Relaxed structures from a DFT study of the hcp Ru(0001) / Ti-terminated C49 TiSi2(010) junction

They can include metastable forms and reference structures, such as a clean host or a free molecule. Learned potentials proposed many of the starting structures, and made any amorphous part.

The stack (Ru60Si36Ti24), relaxed in r2SCAN under constraints:
120
Lattice="8.0082 0 0 2.892 9.4565 0 0 0 34" pbc="T T F"
Ru 2.711 1.572 6.5
Ru 5.38 1.572 6.5
Ru 8.05 1.572 6.5
Ru 1.432 3.936 6.5
Ru 4.101 3.936 6.5
Ru 6.771 3.936 6.5
Ru 2.822 6.3 6.5
Ru 5.492 6.3 6.5
Ru 8.161 6.3 6.5
Ru 4.212 8.664 6.5
Ru 6.882 8.664 6.5
Ru 9.551 8.664 6.5
Ru 2.665 0.004 8.633
Ru 5.334 0.004 8.633
Ru 8.004 0.004 8.633
Ru 1.386 2.368 8.633
Ru 4.055 2.368 8.633
Ru 6.725 2.368 8.633
Ru 2.776 4.732 8.633
Ru 5.446 4.732 8.633
Ru 8.115 4.732 8.633
Ru 4.167 7.097 8.633
Ru 6.836 7.097 8.633
Ru 9.506 7.097 8.633
Ru 2.716 1.571 10.762
Ru 5.388 1.582 10.768
Ru 8.054 1.572 10.766
Ru 1.431 3.934 10.767
Ru 4.108 3.944 10.774
Ru 6.777 3.94 10.769
Ru 2.827 6.299 10.759
Ru 5.482 6.295 10.767
Ru 8.148 6.284 10.762
Ru 4.212 8.66 10.767
Ru 6.876 8.662 10.754
Ru 9.554 8.668 10.753
Ru 5.345 0.013 12.841
Ru 9.491 7.087 12.822
Ru 1.404 2.354 12.889
Ru 4.085 2.393 12.869
Ru 6.747 2.39 12.924
Ru 2.774 4.726 12.884
Ru 5.465 4.721 12.938
Ru 8.123 4.718 12.918
Ru 4.157 7.108 12.918
Ru 6.818 7.091 12.878
Ru 2.902 9.45 12.904
Ru 5.535 9.445 12.897
Ru 2.776 1.551 14.945
Ru 2.765 6.286 14.949
Ru 9.529 8.623 14.928
Ru 6.9 8.707 14.93
Ru 5.435 1.561 15.033
Ru 8.078 1.555 15.007
Ru 5.474 6.299 15.015
Ru 8.137 6.33 15.016
Ru 1.491 3.881 15.052
Ru 4.109 4.002 15.073
Ru 6.764 3.908 15.175
Ru 4.221 8.671 15.349
Si 4.353 0.671 17.117
Si 9.211 7.175 17.064
Ti 6.991 0.114 17.167
Ti 1.879 1.574 17.177
Ti 5.118 3.036 17.233
Ti 8.412 4.81 17.192
Ti 3.66 6.309 17.178
Ti 6.581 7.718 17.156
Si 7.557 2.489 17.295
Si 5.966 5.354 17.329
Si 2.769 3.937 17.361
Si 4.227 8.662 17.784
Si 8.223 8.644 18.955
Si 3.568 2.3 19.081
Si 1.958 5.557 19.061
Si 0.437 0.845 19.234
Si 6.776 3.92 19.182
Si 5.11 7.012 19.233
Ti 6.027 1.556 19.821
Ti 1.189 3.179 19.823
Ti 4.347 4.678 19.827
Ti 7.518 6.285 19.816
Ti 2.66 7.888 19.839
Ti 5.783 9.42 19.841
Si 4.467 0.767 21.814
Si 2.042 1.566 21.788
Si 7.621 2.356 21.823
Si 5.192 3.13 21.789
Si 2.77 3.925 21.82
Si 8.356 4.72 21.79
Si 5.927 5.493 21.822
Si 3.498 6.283 21.789
Si 9.081 7.083 21.813
Si 6.655 7.858 21.786
Si 4.217 8.653 21.836
Si 9.785 9.448 21.787
Ti 0.471 0.773 23.811
Ti 3.623 2.349 23.811
Ti 6.774 3.925 23.811
Ti 1.917 5.501 23.811
Ti 5.069 7.077 23.811
Ti 8.22 8.653 23.811
Si 6.051 1.561 24.419
Si 1.194 3.137 24.419
Si 4.346 4.713 24.419
Si 7.497 6.289 24.419
Si 2.64 7.865 24.419
Si 5.792 9.441 24.419
Si 2.047 1.561 25.989
Si 5.199 3.137 25.989
Si 8.35 4.713 25.989
Si 3.493 6.289 25.989
Si 6.645 7.865 25.989
Si 9.796 9.441 25.989
Ti 4.476 0.773 26.597
Ti 7.627 2.349 26.597
Ti 2.77 3.925 26.597
Ti 5.922 5.501 26.597
Ti 9.073 7.077 26.597
Ti 4.216 8.653 26.597

The stack (Ru60Si36Ti24), relaxed in r2SCAN under constraints:
120
Lattice="8.0082 0 0 2.892 9.4565 0 0 0 34" pbc="T T F"
Ru 2.711 1.572 6.5
Ru 5.38 1.572 6.5
Ru 8.05 1.572 6.5
Ru 1.432 3.936 6.5
Ru 4.101 3.936 6.5
Ru 6.771 3.936 6.5
Ru 2.822 6.3 6.5
Ru 5.492 6.3 6.5
Ru 8.161 6.3 6.5
Ru 4.212 8.664 6.5
Ru 6.882 8.664 6.5
Ru 9.551 8.664 6.5
Ru 2.665 0.004 8.633
Ru 5.334 0.004 8.633
Ru 8.004 0.004 8.633
Ru 1.386 2.368 8.633
Ru 4.055 2.368 8.633
Ru 6.725 2.368 8.633
Ru 2.776 4.732 8.633
Ru 5.446 4.732 8.633
Ru 8.115 4.732 8.633
Ru 4.167 7.097 8.633
Ru 6.836 7.097 8.633
Ru 9.506 7.097 8.633
Ru 2.712 1.578 10.765
Ru 5.376 1.569 10.765
Ru 8.057 1.582 10.767
Ru 1.424 3.94 10.775
Ru 4.089 3.932 10.766
Ru 6.784 3.942 10.761
Ru 2.818 6.295 10.756
Ru 5.497 6.301 10.757
Ru 8.16 6.286 10.773
Ru 4.224 8.671 10.764
Ru 6.89 8.665 10.764
Ru 9.555 8.66 10.754
Ru 5.452 4.72 12.846
Ru 4.183 7.108 12.844
Ru 0.019 0.016 12.858
Ru 2.684 0.012 12.907
Ru 1.398 2.384 12.938
Ru 4.059 2.374 12.899
Ru 6.718 2.373 12.861
Ru 2.745 4.726 12.913
Ru 6.862 7.09 12.909
Ru 9.487 7.076 12.886
Ru 8.246 9.452 12.881
Ru 8.115 4.732 12.99
Ru 2.84 6.348 14.92
Ru 5.48 6.275 14.941
Ru 9.615 8.643 14.93
Ru 2.718 1.526 15.022
Ru 5.395 1.543 15.04
Ru 8.028 1.555 14.967
Ru 6.704 3.881 15.016
Ru 4.089 3.995 15.001
Ru 6.9 8.664 14.991
Ru 4.257 8.675 15.054
Ru 1.442 3.876 15.212
Ru 8.19 6.374 15.339
Si 5.025 5.021 17.101
Si 3.461 0.33 17.186
Ti 1.102 1.125 17.185
Si 6.664 1.929 17.163
Ti 4.187 2.673 17.18
Ti 7.544 4.317 17.206
Ti 2.45 5.698 17.181
Ti 5.769 7.403 17.173
Si 3.2 8.141 17.236
Ti 8.712 8.969 17.162
Si 1.814 3.427 17.774
Si 8.136 6.626 17.8
Si 7.495 0.31 19.006
Si 5.828 3.47 19.022
Si 4.11 6.575 18.993
Si 2.695 1.793 19.221
Si 7.211 8.263 19.212
Si 8.979 5.031 19.349
Ti 5.11 1.118 19.84
Ti 4.788 8.941 19.834
Ti 8.244 2.65 19.857
Ti 3.4 4.223 19.852
Ti 6.537 5.83 19.855
Ti 9.691 7.416 19.851
Si 3.511 0.301 21.839
Si 1.081 1.081 21.805
Si 6.667 1.879 21.838
Si 4.247 2.664 21.81
Si 7.385 4.241 21.816
Si 4.962 5.031 21.835
Si 2.54 5.818 21.812
Si 5.672 7.395 21.805
Si 3.251 8.18 21.835
Si 8.836 8.978 21.805
Si 1.815 3.446 21.853
Si 8.109 6.615 21.853
Ti 7.518 0.302 23.829
Ti 2.662 1.878 23.829
Ti 5.813 3.454 23.829
Ti 8.964 5.03 23.829
Ti 4.108 6.606 23.829
Ti 7.259 8.182 23.829
Si 5.09 1.09 24.437
Si 8.241 2.666 24.437
Si 3.385 4.242 24.437
Si 6.536 5.818 24.437
Si 9.687 7.394 24.437
Si 4.831 8.97 24.437
Si 1.086 1.09 26.008
Si 4.237 2.666 26.008
Si 7.389 4.242 26.008
Si 2.532 5.818 26.008
Si 5.683 7.394 26.008
Si 8.835 8.97 26.008
Ti 3.514 0.302 26.616
Ti 6.666 1.878 26.616
Ti 1.809 3.454 26.616
Ti 4.96 5.03 26.616
Ti 8.112 6.606 26.616
Ti 3.255 8.182 26.616

The stack (Ru60Si36Ti24), relaxed in r2SCAN under constraints:
120
Lattice="8.0082 0 0 2.892 9.4565 0 0 0 34" pbc="T T F"
Ru 2.711 1.572 6.5
Ru 5.38 1.572 6.5
Ru 8.05 1.572 6.5
Ru 1.432 3.936 6.5
Ru 4.101 3.936 6.5
Ru 6.771 3.936 6.5
Ru 2.822 6.3 6.5
Ru 5.492 6.3 6.5
Ru 8.161 6.3 6.5
Ru 4.212 8.664 6.5
Ru 6.882 8.664 6.5
Ru 9.551 8.664 6.5
Ru 2.665 0.004 8.633
Ru 5.334 0.004 8.633
Ru 8.004 0.004 8.633
Ru 1.386 2.368 8.633
Ru 4.055 2.368 8.633
Ru 6.725 2.368 8.633
Ru 2.776 4.732 8.633
Ru 5.446 4.732 8.633
Ru 8.115 4.732 8.633
Ru 4.167 7.097 8.633
Ru 6.836 7.097 8.633
Ru 9.506 7.097 8.633
Ru 2.71 1.575 10.767
Ru 5.381 1.573 10.772
Ru 8.058 1.575 10.763
Ru 1.422 3.927 10.761
Ru 4.106 3.929 10.761
Ru 6.77 3.927 10.769
Ru 2.82 6.299 10.751
Ru 5.504 6.301 10.76
Ru 8.153 6.3 10.761
Ru 4.218 8.665 10.769
Ru 6.884 8.665 10.768
Ru 9.557 8.667 10.767
Ru 2.761 4.719 12.833
Ru 9.491 7.089 12.849
Ru 2.695 0.014 12.907
Ru 5.358 0.001 12.866
Ru 8.008 0.011 12.907
Ru 6.737 2.346 12.915
Ru 1.389 2.354 12.92
Ru 4.052 2.353 12.891
Ru 5.458 4.738 12.89
Ru 8.106 4.735 12.899
Ru 4.177 7.061 12.853
Ru 6.824 7.108 12.943
Ru 4.116 3.963 14.941
Ru 2.828 6.316 14.908
Ru 4.238 8.589 14.938
Ru 5.414 1.601 15.03
Ru 6.732 3.897 15.009
Ru 1.407 3.972 15.016
Ru 8.16 6.357 15.024
Ru 2.74 1.605 15.086
Ru 8.067 1.575 15.138
Ru 9.615 8.596 15.058
Ru 6.919 8.76 15.053
Ru 5.462 6.267 15.154
Si 2.761 4.927 16.835
Si 1.219 0.304 16.934
Ti 7.656 5.023 17.112
Ti 6.237 0.291 17.173
Si 7.196 2.581 17.235
Ti 4.728 3.141 17.207
Ti 6.144 7.852 17.21
Si 3.716 0.878 17.291
Ti 1.764 2.7 17.33
Si 8.653 7.338 17.308
Ti 3.216 7.39 17.283
Si 5.173 5.61 17.592
Si 9.47 5.672 18.889
Si 8.025 0.957 18.986
Si 6.26 4.07 19.142
Si 7.683 8.808 19.11
Si 3.227 2.446 19.31
Si 4.615 7.215 19.358
Ti 2.362 0.141 19.764
Ti 5.605 1.702 19.836
Ti 8.664 3.333 19.842
Ti 3.796 4.857 19.783
Ti 7.021 6.432 19.827
Ti 10.102 8.043 19.855
Si 6.411 0.142 21.793
Si 3.985 0.914 21.816
Si 1.555 1.712 21.771
Si 7.144 2.506 21.819
Si 4.706 3.279 21.79
Si 2.273 4.083 21.81
Si 7.854 4.876 21.785
Si 5.42 5.643 21.82
Si 2.991 6.441 21.78
Si 8.582 7.233 21.816
Si 6.153 8.009 21.787
Si 3.719 8.812 21.805
Ti 7.986 0.926 23.802
Ti 3.129 2.502 23.802
Ti 6.281 4.078 23.802
Ti 9.432 5.654 23.802
Ti 4.575 7.23 23.802
Ti 7.727 8.806 23.802
Si 2.406 0.138 24.41
Si 5.558 1.714 24.41
Si 8.709 3.29 24.41
Si 3.852 4.866 24.41
Si 7.004 6.442 24.41
Si 10.155 8.018 24.41
Si 6.41 0.138 25.98
Si 1.554 1.714 25.98
Si 4.705 3.29 25.98
Si 7.856 4.866 25.98
Si 3 6.442 25.98
Si 6.151 8.018 25.98
Ti 3.982 0.926 26.589
Ti 7.133 2.502 26.589
Ti 2.277 4.078 26.589
Ti 5.428 5.654 26.589
Ti 8.579 7.23 26.589
Ti 3.723 8.806 26.589

The stack (Ru60Si36Ti24, net moment 8.4 μB), relaxed in r2SCAN under constraints:
120
Lattice="8.0082 0 0 2.892 9.4565 0 0 0 34" pbc="T T F"
Ru 2.711 1.572 6.5
Ru 5.38 1.572 6.5
Ru 8.05 1.572 6.5
Ru 1.432 3.936 6.5
Ru 4.101 3.936 6.5
Ru 6.771 3.936 6.5
Ru 2.822 6.3 6.5
Ru 5.492 6.3 6.5
Ru 8.161 6.3 6.5
Ru 4.212 8.664 6.5
Ru 6.882 8.664 6.5
Ru 9.551 8.664 6.5
Ru 2.665 0.004 8.633
Ru 5.334 0.004 8.633
Ru 8.004 0.004 8.633
Ru 1.386 2.368 8.633
Ru 4.055 2.368 8.633
Ru 6.725 2.368 8.633
Ru 2.776 4.732 8.633
Ru 5.446 4.732 8.633
Ru 8.115 4.732 8.633
Ru 4.167 7.097 8.633
Ru 6.836 7.097 8.633
Ru 9.506 7.097 8.633
Ru 2.712 1.578 10.764
Ru 5.376 1.569 10.764
Ru 8.057 1.581 10.766
Ru 1.424 3.94 10.775
Ru 4.089 3.932 10.766
Ru 6.783 3.942 10.76
Ru 2.819 6.296 10.755
Ru 5.497 6.301 10.756
Ru 8.16 6.285 10.772
Ru 4.224 8.671 10.763
Ru 6.891 8.665 10.763
Ru 9.555 8.659 10.753
Ru 5.452 4.72 12.846
Ru 4.184 7.108 12.844
Ru 0.02 0.015 12.857
Ru 2.685 0.012 12.905
Ru 1.398 2.384 12.935
Ru 4.06 2.375 12.899
Ru 6.717 2.372 12.86
Ru 2.745 4.726 12.913
Ru 6.862 7.087 12.906
Ru 9.487 7.076 12.886
Ru 8.248 9.452 12.88
Ru 8.116 4.731 12.99
Ru 2.841 6.347 14.919
Ru 5.482 6.275 14.941
Ru 9.617 8.643 14.93
Ru 2.717 1.529 15.017
Ru 5.395 1.541 15.039
Ru 8.028 1.555 14.966
Ru 6.703 3.879 15.015
Ru 4.09 3.996 15.002
Ru 6.902 8.661 14.985
Ru 4.259 8.675 15.053
Ru 1.443 3.876 15.21
Ru 8.191 6.377 15.343
Si 5.023 5.023 17.105
Si 3.461 0.332 17.162
Ti 1.103 1.124 17.184
Si 6.666 1.929 17.162
Ti 4.191 2.673 17.179
Ti 7.544 4.318 17.204
Ti 2.448 5.698 17.181
Ti 5.765 7.405 17.172
Si 3.197 8.142 17.232
Ti 8.711 8.97 17.161
Si 1.815 3.426 17.773
Si 8.133 6.627 17.803
Si 7.494 0.31 19.003
Si 5.831 3.471 19.021
Si 4.108 6.576 18.992
Si 2.699 1.788 19.213
Si 7.207 8.27 19.207
Si 8.979 5.03 19.346
Ti 5.113 1.12 19.845
Ti 4.786 8.94 19.84
Ti 8.246 2.65 19.86
Ti 3.4 4.222 19.854
Ti 6.538 5.832 19.858
Ti 9.689 7.416 19.854
Si 3.511 0.301 21.833
Si 1.081 1.081 21.805
Si 6.667 1.879 21.833
Si 4.247 2.665 21.81
Si 1.815 3.445 21.847
Si 7.386 4.241 21.814
Si 4.962 5.031 21.829
Si 2.54 5.818 21.81
Si 8.108 6.615 21.847
Si 5.672 7.396 21.805
Si 3.251 8.18 21.83
Si 8.835 8.979 21.805
Ti 7.518 0.302 23.829
Ti 2.662 1.878 23.829
Ti 5.813 3.454 23.829
Ti 8.964 5.03 23.829
Ti 4.108 6.606 23.829
Ti 7.259 8.182 23.829
Si 5.09 1.09 24.437
Si 8.241 2.666 24.437
Si 3.385 4.242 24.437
Si 6.536 5.818 24.437
Si 9.687 7.394 24.437
Si 4.831 8.97 24.437
Si 1.086 1.09 26.008
Si 4.237 2.666 26.008
Si 7.389 4.242 26.008
Si 2.532 5.818 26.008
Si 5.683 7.394 26.008
Si 8.835 8.97 26.008
Ti 3.514 0.302 26.616
Ti 6.666 1.878 26.616
Ti 1.809 3.454 26.616
Ti 4.96 5.03 26.616
Ti 8.112 6.606 26.616
Ti 3.255 8.182 26.616

The stack (Ru60Si36Ti24, net moment 8.4 μB), relaxed in r2SCAN under constraints:
120
Lattice="8.0082 0 0 2.892 9.4565 0 0 0 34" pbc="T T F"
Ru 2.711 1.572 6.5
Ru 5.38 1.572 6.5
Ru 8.05 1.572 6.5
Ru 1.432 3.936 6.5
Ru 4.101 3.936 6.5
Ru 6.771 3.936 6.5
Ru 2.822 6.3 6.5
Ru 5.492 6.3 6.5
Ru 8.161 6.3 6.5
Ru 4.212 8.664 6.5
Ru 6.882 8.664 6.5
Ru 9.551 8.664 6.5
Ru 2.665 0.004 8.633
Ru 5.334 0.004 8.633
Ru 8.004 0.004 8.633
Ru 1.386 2.368 8.633
Ru 4.055 2.368 8.633
Ru 6.725 2.368 8.633
Ru 2.776 4.732 8.633
Ru 5.446 4.732 8.633
Ru 8.115 4.732 8.633
Ru 4.167 7.097 8.633
Ru 6.836 7.097 8.633
Ru 9.506 7.097 8.633
Ru 2.717 1.571 10.762
Ru 5.388 1.582 10.767
Ru 8.055 1.573 10.765
Ru 1.431 3.934 10.766
Ru 4.108 3.944 10.774
Ru 6.777 3.94 10.768
Ru 2.827 6.298 10.758
Ru 5.482 6.295 10.766
Ru 8.148 6.284 10.761
Ru 4.212 8.66 10.766
Ru 6.877 8.663 10.754
Ru 9.554 8.668 10.752
Ru 5.345 0.013 12.841
Ru 9.491 7.088 12.823
Ru 1.406 2.356 12.889
Ru 4.086 2.394 12.87
Ru 6.747 2.389 12.921
Ru 2.774 4.726 12.885
Ru 5.463 4.72 12.937
Ru 8.124 4.718 12.92
Ru 4.156 7.108 12.913
Ru 6.819 7.091 12.876
Ru 2.902 9.449 12.899
Ru 5.535 9.445 12.897
Ru 2.779 1.551 14.948
Ru 2.766 6.288 14.95
Ru 9.531 8.626 14.927
Ru 6.9 8.705 14.93
Ru 5.439 1.561 15.034
Ru 8.082 1.55 15
Ru 5.473 6.304 15.008
Ru 8.136 6.329 15.013
Ru 1.493 3.881 15.055
Ru 4.111 4.009 15.079
Ru 6.767 3.91 15.167
Ru 4.222 8.671 15.356
Si 4.347 0.667 17.109
Si 9.215 7.178 17.053
Ti 6.989 0.118 17.169
Ti 1.876 1.575 17.177
Ti 5.111 3.03 17.234
Ti 8.416 4.814 17.195
Ti 3.661 6.307 17.179
Ti 6.58 7.713 17.157
Si 7.552 2.497 17.261
Si 5.967 5.345 17.297
Si 2.768 3.936 17.381
Si 4.226 8.662 17.79
Si 8.223 8.643 18.953
Si 3.566 2.295 19.085
Si 1.958 5.563 19.064
Si 0.434 0.852 19.229
Si 6.775 3.919 19.166
Si 5.112 7.005 19.227
Ti 6.025 1.556 19.83
Ti 1.19 3.182 19.829
Ti 4.345 4.675 19.833
Ti 7.517 6.284 19.824
Ti 2.662 7.89 19.846
Ti 5.78 9.417 19.846
Si 4.467 0.766 21.81
Si 2.041 1.566 21.788
Si 7.62 2.357 21.817
Si 5.192 3.129 21.79
Si 2.77 3.925 21.816
Si 8.355 4.721 21.791
Si 5.927 5.492 21.817
Si 3.498 6.283 21.789
Si 9.08 7.083 21.809
Si 6.655 7.857 21.787
Si 4.216 8.653 21.833
Si 9.785 9.448 21.788
Ti 0.471 0.773 23.811
Ti 3.623 2.349 23.811
Ti 6.774 3.925 23.811
Ti 1.917 5.501 23.811
Ti 5.069 7.077 23.811
Ti 8.22 8.653 23.811
Si 6.051 1.561 24.419
Si 1.194 3.137 24.419
Si 4.346 4.713 24.419
Si 7.497 6.289 24.419
Si 2.64 7.865 24.419
Si 5.792 9.441 24.419
Si 2.047 1.561 25.989
Si 5.199 3.137 25.989
Si 8.35 4.713 25.989
Si 3.493 6.289 25.989
Si 6.645 7.865 25.989
Si 9.796 9.441 25.989
Ti 4.476 0.773 26.597
Ti 7.627 2.349 26.597
Ti 2.77 3.925 26.597
Ti 5.922 5.501 26.597
Ti 9.073 7.077 26.597
Ti 4.216 8.653 26.597

One of the parted halves (Ru60), relaxed in r2SCAN with the first 24 atoms held:
60
Lattice="8.0082 0 0 2.892 9.4565 0 0 0 34" pbc="T T F"
Ru 2.711 1.572 6.5
Ru 5.38 1.572 6.5
Ru 8.05 1.572 6.5
Ru 1.432 3.936 6.5
Ru 4.101 3.936 6.5
Ru 6.771 3.936 6.5
Ru 2.822 6.3 6.5
Ru 5.492 6.3 6.5
Ru 8.161 6.3 6.5
Ru 4.212 8.664 6.5
Ru 6.882 8.664 6.5
Ru 9.551 8.664 6.5
Ru 2.665 0.004 8.633
Ru 5.334 0.004 8.633
Ru 8.004 0.004 8.633
Ru 1.386 2.368 8.633
Ru 4.055 2.368 8.633
Ru 6.725 2.368 8.633
Ru 2.776 4.732 8.633
Ru 5.446 4.732 8.633
Ru 8.115 4.732 8.633
Ru 4.167 7.097 8.633
Ru 6.836 7.097 8.633
Ru 9.506 7.097 8.633
Ru 2.711 1.571 10.766
Ru 5.38 1.571 10.767
Ru 8.05 1.571 10.767
Ru 1.432 3.935 10.767
Ru 4.101 3.935 10.766
Ru 6.771 3.935 10.766
Ru 2.822 6.299 10.767
Ru 5.491 6.299 10.767
Ru 8.161 6.299 10.766
Ru 4.212 8.663 10.766
Ru 6.882 8.663 10.767
Ru 9.551 8.663 10.766
Ru 2.667 0.003 12.917
Ru 5.337 0.003 12.917
Ru 8.006 0.003 12.917
Ru 1.386 2.366 12.916
Ru 4.056 2.366 12.916
Ru 6.725 2.366 12.916
Ru 2.778 4.731 12.917
Ru 5.448 4.731 12.917
Ru 8.117 4.732 12.917
Ru 4.167 7.094 12.916
Ru 6.837 7.094 12.916
Ru 9.506 7.094 12.916
Ru 2.714 1.563 14.97
Ru 5.383 1.562 14.97
Ru 8.053 1.563 14.971
Ru 1.438 3.932 14.969
Ru 4.108 3.933 14.969
Ru 6.778 3.932 14.969
Ru 2.825 6.29 14.97
Ru 5.495 6.291 14.971
Ru 8.164 6.291 14.97
Ru 4.219 8.66 14.968
Ru 6.888 8.66 14.969
Ru 9.559 8.661 14.969

One of the parted halves (Si36Ti24), relaxed in r2SCAN with the first 24 atoms held:
60
Lattice="8.0082 0 0 2.892 9.4565 0 0 0 34" pbc="T T F"
Ti 7.518 0.302 23.829
Ti 2.662 1.878 23.829
Ti 5.813 3.454 23.829
Ti 8.964 5.03 23.829
Ti 4.108 6.606 23.829
Ti 7.259 8.182 23.829
Si 5.09 1.09 24.437
Si 8.241 2.666 24.437
Si 3.385 4.242 24.437
Si 6.536 5.818 24.437
Si 9.687 7.394 24.437
Si 4.831 8.97 24.437
Si 1.086 1.09 26.008
Si 4.237 2.666 26.008
Si 7.389 4.242 26.008
Si 2.532 5.818 26.008
Si 5.683 7.394 26.008
Si 8.835 8.97 26.008
Ti 3.514 0.302 26.616
Ti 6.666 1.878 26.616
Ti 1.809 3.454 26.616
Ti 4.96 5.03 26.616
Ti 8.112 6.606 26.616
Ti 3.255 8.182 26.616
Ti 1.085 1.092 17.235
Ti 4.237 2.667 17.235
Ti 7.39 4.241 17.234
Ti 2.533 5.819 17.235
Ti 5.684 7.394 17.236
Ti 8.835 8.97 17.236
Si 3.514 0.302 17.406
Si 6.665 1.878 17.388
Si 1.809 3.455 17.383
Si 4.961 5.03 17.402
Si 8.112 6.606 17.39
Si 3.255 8.183 17.396
Si 7.518 0.303 19.138
Si 2.66 1.882 19.138
Si 5.814 3.452 19.139
Si 8.966 5.029 19.136
Si 4.108 6.608 19.14
Si 7.26 8.18 19.14
Ti 5.089 1.089 19.847
Ti 8.241 2.666 19.848
Ti 3.386 4.243 19.847
Ti 6.536 5.817 19.847
Ti 9.688 7.394 19.847
Ti 4.831 8.972 19.847
Si 3.514 0.302 21.846
Si 1.086 1.09 21.807
Si 6.666 1.878 21.846
Si 4.237 2.666 21.807
Si 1.809 3.454 21.846
Si 7.389 4.242 21.807
Si 4.961 5.03 21.846
Si 2.532 5.818 21.808
Si 8.112 6.606 21.846
Si 5.683 7.394 21.807
Si 3.255 8.183 21.846
Si 8.835 8.97 21.808

One of the parted halves (Si36Ti24, net moment 1.9 μB), relaxed in r2SCAN with the first 24 atoms held:
60
Lattice="8.0082 0 0 2.892 9.4565 0 0 0 34" pbc="T T F"
Ti 7.518 0.302 23.829
Ti 2.662 1.878 23.829
Ti 5.813 3.454 23.829
Ti 8.964 5.03 23.829
Ti 4.108 6.606 23.829
Ti 7.259 8.182 23.829
Si 5.09 1.09 24.437
Si 8.241 2.666 24.437
Si 3.385 4.242 24.437
Si 6.536 5.818 24.437
Si 9.687 7.394 24.437
Si 4.831 8.97 24.437
Si 1.086 1.09 26.008
Si 4.237 2.666 26.008
Si 7.389 4.242 26.008
Si 2.532 5.818 26.008
Si 5.683 7.394 26.008
Si 8.835 8.97 26.008
Ti 3.514 0.302 26.616
Ti 6.666 1.878 26.616
Ti 1.809 3.454 26.616
Ti 4.96 5.03 26.616
Ti 8.112 6.606 26.616
Ti 3.255 8.182 26.616
Ti 1.086 1.09 17.244
Ti 4.237 2.666 17.244
Ti 7.389 4.242 17.244
Ti 2.532 5.818 17.244
Ti 5.683 7.394 17.244
Ti 8.835 8.97 17.244
Si 3.514 0.302 17.501
Si 6.666 1.878 17.5
Si 1.809 3.454 17.5
Si 4.96 5.03 17.5
Si 8.112 6.606 17.5
Si 3.255 8.182 17.5
Si 7.518 0.302 19.177
Si 2.662 1.878 19.177
Si 5.813 3.454 19.177
Si 8.964 5.03 19.177
Si 4.108 6.606 19.177
Si 7.259 8.182 19.178
Ti 5.09 1.09 19.856
Ti 8.241 2.666 19.856
Ti 3.385 4.242 19.856
Ti 6.536 5.818 19.856
Ti 9.687 7.394 19.856
Ti 4.831 8.97 19.856
Si 3.514 0.302 21.848
Si 1.086 1.09 21.816
Si 6.666 1.878 21.848
Si 4.237 2.666 21.816
Si 1.809 3.454 21.848
Si 7.389 4.242 21.816
Si 4.96 5.03 21.848
Si 2.532 5.818 21.816
Si 8.112 6.606 21.848
Si 5.683 7.394 21.816
Si 3.255 8.182 21.848
Si 8.835 8.97 21.816
